Relaxed surfaces of Mn9Al5Cu2 (P4/mmm)

Miller indices refer to the conventional cell with roughly a = 3.9 Å, c = 14.3 Å. A slab's termination, or an adsorbate's site, needn't be the most stable one. Unless it was free, the lattice is the bulk crystal's, which may come from another functional.

A (114) slab with N added as an adsorbate (40 Al, 16 Cu, 72 Mn and 1 N atoms, net moment 1.4 μB), relaxed in RPBE with the first 64 atoms held:
129
Lattice="5.467 0 0 0 36.1666 0 0 0 20.8545" pbc="T T F"
Al 2.733 14.012 5.74
Al 2.733 32.096 5.74
Al 0 4.929 5.762
Al 0 14.005 5.789
Al 0 23.012 5.762
Al 0 32.088 5.789
Al 0 0.418 5.878
Mn 1.355 7.169 5.93
Mn 4.112 7.169 5.93
Al 0 9.417 5.879
Mn 1.374 11.691 5.86
Mn 4.093 11.691 5.86
Mn 1.372 16.263 5.927
Mn 4.095 16.263 5.927
Al 0 18.501 5.878
Mn 1.355 25.252 5.93
Mn 4.112 25.252 5.93
Al 0 27.5 5.879
Mn 1.374 29.774 5.86
Mn 4.093 29.774 5.86
Mn 1.372 34.347 5.927
Mn 4.095 34.347 5.927
Cu 2.733 0.447 6.001
Mn 1.346 2.709 5.957
Mn 4.121 2.709 5.957
Mn 2.733 4.977 6.012
Cu 2.733 9.415 5.995
Cu 2.733 18.531 6.001
Mn 1.346 20.792 5.957
Mn 4.121 20.792 5.957
Mn 2.733 23.06 6.012
Cu 2.733 27.498 5.995
Mn 1.369 14.577 8.046
Mn 4.098 14.577 8.046
Mn 1.369 32.661 8.046
Mn 4.098 32.661 8.046
Mn 1.356 1.027 8.123
Mn 4.111 1.027 8.123
Mn 0 3.328 8.061
Al 2.733 3.256 8.133
Mn 1.347 5.477 8.068
Mn 4.12 5.477 8.068
Cu 0 7.798 8.123
Al 2.733 7.764 8.149
Mn 1.36 10.072 8.126
Mn 4.107 10.072 8.126
Al 0 12.345 8.059
Al 2.733 12.344 8.052
Al 2.733 16.848 8.147
Cu 0 16.858 8.102
Mn 1.356 19.11 8.123
Mn 4.111 19.11 8.123
Al 2.733 21.339 8.133
Mn 0 21.411 8.061
Mn 1.347 23.56 8.068
Mn 4.12 23.56 8.068
Al 2.733 25.847 8.149
Cu 0 25.882 8.123
Mn 1.36 28.155 8.126
Mn 4.107 28.155 8.126
Al 0 30.429 8.059
Al 2.733 30.427 8.052
Cu 0 34.942 8.102
Al 2.733 34.931 8.147
Al 0 1.681 10.247
Mn 1.376 3.924 10.233
Mn 4.091 3.924 10.233
Al 0 6.189 10.21
Mn 1.373 12.97 10.229
Mn 4.093 12.97 10.229
Cu 2.733 15.242 10.233
Al 0 15.277 10.207
Al 0 19.787 10.221
Mn 1.378 22.014 10.232
Mn 4.089 22.014 10.232
Al 0 24.275 10.209
Mn 1.375 31.046 10.222
Mn 4.091 31.046 10.222
Al 0 33.346 10.212
Cu 2.734 33.331 10.241
Mn 2.733 1.642 10.274
Cu 2.733 6.179 10.255
Mn 1.365 8.464 10.31
Mn 4.102 8.464 10.31
Al 0 10.699 10.303
Al 2.733 10.697 10.297
Mn 1.386 17.564 10.286
Mn 4.081 17.564 10.286
Mn 2.733 19.716 10.297
Cu 2.733 24.264 10.255
Mn 1.364 26.547 10.31
Mn 4.103 26.547 10.31
Al 0 28.779 10.305
Al 2.733 28.779 10.294
Mn 1.372 35.628 10.298
Mn 4.094 35.628 10.298
Mn 0 18.069 12.339
Cu 0 31.691 12.331
Mn 1.383 2.255 12.414
Mn 4.083 2.255 12.414
Cu 0 4.516 12.359
Mn 1.361 6.784 12.428
Mn 4.106 6.784 12.428
Cu 0 13.629 12.36
Mn 1.38 15.873 12.425
Mn 4.087 15.873 12.425
Mn 1.387 20.336 12.399
Mn 4.08 20.336 12.399
Cu 0 22.599 12.356
Mn 1.361 24.867 12.43
Mn 4.106 24.867 12.43
Al 2.733 31.756 12.45
Mn 1.372 33.976 12.405
Mn 4.095 33.976 12.405
Mn 0 0.044 12.451
Al 2.733 0.028 12.504
Al 2.733 4.55 12.478
Mn 1.359 11.352 12.496
Mn 4.107 11.352 12.496
Al 2.733 13.625 12.477
Al 2.733 22.628 12.478
Mn 1.368 29.446 12.496
Mn 4.099 29.446 12.496
Al 0 9.033 12.617
Al 2.733 9.041 12.57
Al 2.733 18.114 12.593
Al 0 27.123 12.616
Al 2.733 27.127 12.567
N 0 34.62 13.391

A (114) slab (40 Al, 16 Cu and 72 Mn atoms), relaxed in RPBE with the first 64 atoms held:
128
Lattice="5.467 0 0 0 36.1666 0 0 0 20.8545" pbc="T T F"
Al 2.733 14.012 5.74
Al 2.733 32.096 5.74
Al 0 4.929 5.762
Al 0 14.005 5.789
Al 0 23.012 5.762
Al 0 32.088 5.789
Al 0 0.418 5.878
Mn 1.355 7.169 5.93
Mn 4.112 7.169 5.93
Al 0 9.417 5.879
Mn 1.374 11.691 5.86
Mn 4.093 11.691 5.86
Mn 1.372 16.263 5.927
Mn 4.095 16.263 5.927
Al 0 18.501 5.878
Mn 1.355 25.252 5.93
Mn 4.112 25.252 5.93
Al 0 27.5 5.879
Mn 1.374 29.774 5.86
Mn 4.093 29.774 5.86
Mn 1.372 34.347 5.927
Mn 4.095 34.347 5.927
Cu 2.733 0.447 6.001
Mn 1.346 2.709 5.957
Mn 4.121 2.709 5.957
Mn 2.733 4.977 6.012
Cu 2.733 9.415 5.995
Cu 2.733 18.531 6.001
Mn 1.346 20.792 5.957
Mn 4.121 20.792 5.957
Mn 2.733 23.06 6.012
Cu 2.733 27.498 5.995
Mn 1.369 14.577 8.046
Mn 4.098 14.577 8.046
Mn 1.369 32.661 8.046
Mn 4.098 32.661 8.046
Mn 1.356 1.027 8.123
Mn 4.111 1.027 8.123
Mn 0 3.328 8.061
Al 2.733 3.256 8.133
Mn 1.347 5.477 8.068
Mn 4.12 5.477 8.068
Cu 0 7.798 8.123
Al 2.733 7.764 8.149
Mn 1.36 10.072 8.126
Mn 4.107 10.072 8.126
Al 0 12.345 8.059
Al 2.733 12.344 8.052
Al 2.733 16.848 8.147
Cu 0 16.858 8.102
Mn 1.356 19.11 8.123
Mn 4.111 19.11 8.123
Al 2.733 21.339 8.133
Mn 0 21.411 8.061
Mn 1.347 23.56 8.068
Mn 4.12 23.56 8.068
Al 2.733 25.847 8.149
Cu 0 25.882 8.123
Mn 1.36 28.155 8.126
Mn 4.107 28.155 8.126
Al 0 30.429 8.059
Al 2.733 30.427 8.052
Cu 0 34.942 8.102
Al 2.733 34.931 8.147
Al 0 1.703 10.218
Mn 1.378 3.93 10.234
Mn 4.089 3.93 10.234
Al 0 6.191 10.209
Mn 1.373 12.967 10.23
Mn 4.094 12.967 10.23
Cu 2.733 15.24 10.234
Al 0 15.274 10.207
Al 0 19.785 10.22
Mn 1.378 22.013 10.232
Mn 4.089 22.013 10.232
Al 0 24.275 10.207
Mn 1.373 31.052 10.23
Mn 4.094 31.052 10.23
Cu 2.733 33.324 10.231
Al 0 33.359 10.205
Mn 2.733 1.634 10.297
Cu 2.733 6.18 10.255
Mn 1.364 8.463 10.309
Mn 4.103 8.463 10.309
Al 0 10.696 10.303
Al 2.733 10.695 10.296
Mn 1.386 17.561 10.286
Mn 4.081 17.561 10.286
Mn 2.733 19.715 10.296
Cu 2.733 24.264 10.253
Mn 1.365 26.546 10.309
Mn 4.102 26.546 10.309
Al 0 28.781 10.303
Al 2.733 28.779 10.296
Mn 1.385 35.646 10.286
Mn 4.082 35.646 10.286
Mn 0 18.063 12.337
Mn 0 36.145 12.331
Mn 1.387 2.247 12.398
Mn 4.08 2.247 12.398
Cu 0 4.508 12.359
Mn 1.363 6.774 12.427
Mn 4.104 6.774 12.427
Cu 0 13.624 12.361
Mn 1.381 15.869 12.424
Mn 4.086 15.869 12.424
Mn 1.387 20.331 12.399
Mn 4.08 20.331 12.399
Cu 0 22.593 12.355
Mn 1.361 24.859 12.426
Mn 4.106 24.859 12.426
Cu 0 31.709 12.361
Mn 1.381 33.953 12.422
Mn 4.086 33.953 12.422
Al 2.733 4.536 12.483
Mn 1.36 11.346 12.496
Mn 4.107 11.346 12.496
Al 2.733 13.62 12.477
Al 2.733 22.622 12.48
Mn 1.36 29.432 12.495
Mn 4.107 29.432 12.495
Al 2.733 31.704 12.476
Al 2.733 0.027 12.589
Al 0 9.025 12.616
Al 2.733 9.036 12.567
Al 2.733 18.11 12.593
Al 0 27.111 12.616
Al 2.733 27.119 12.566
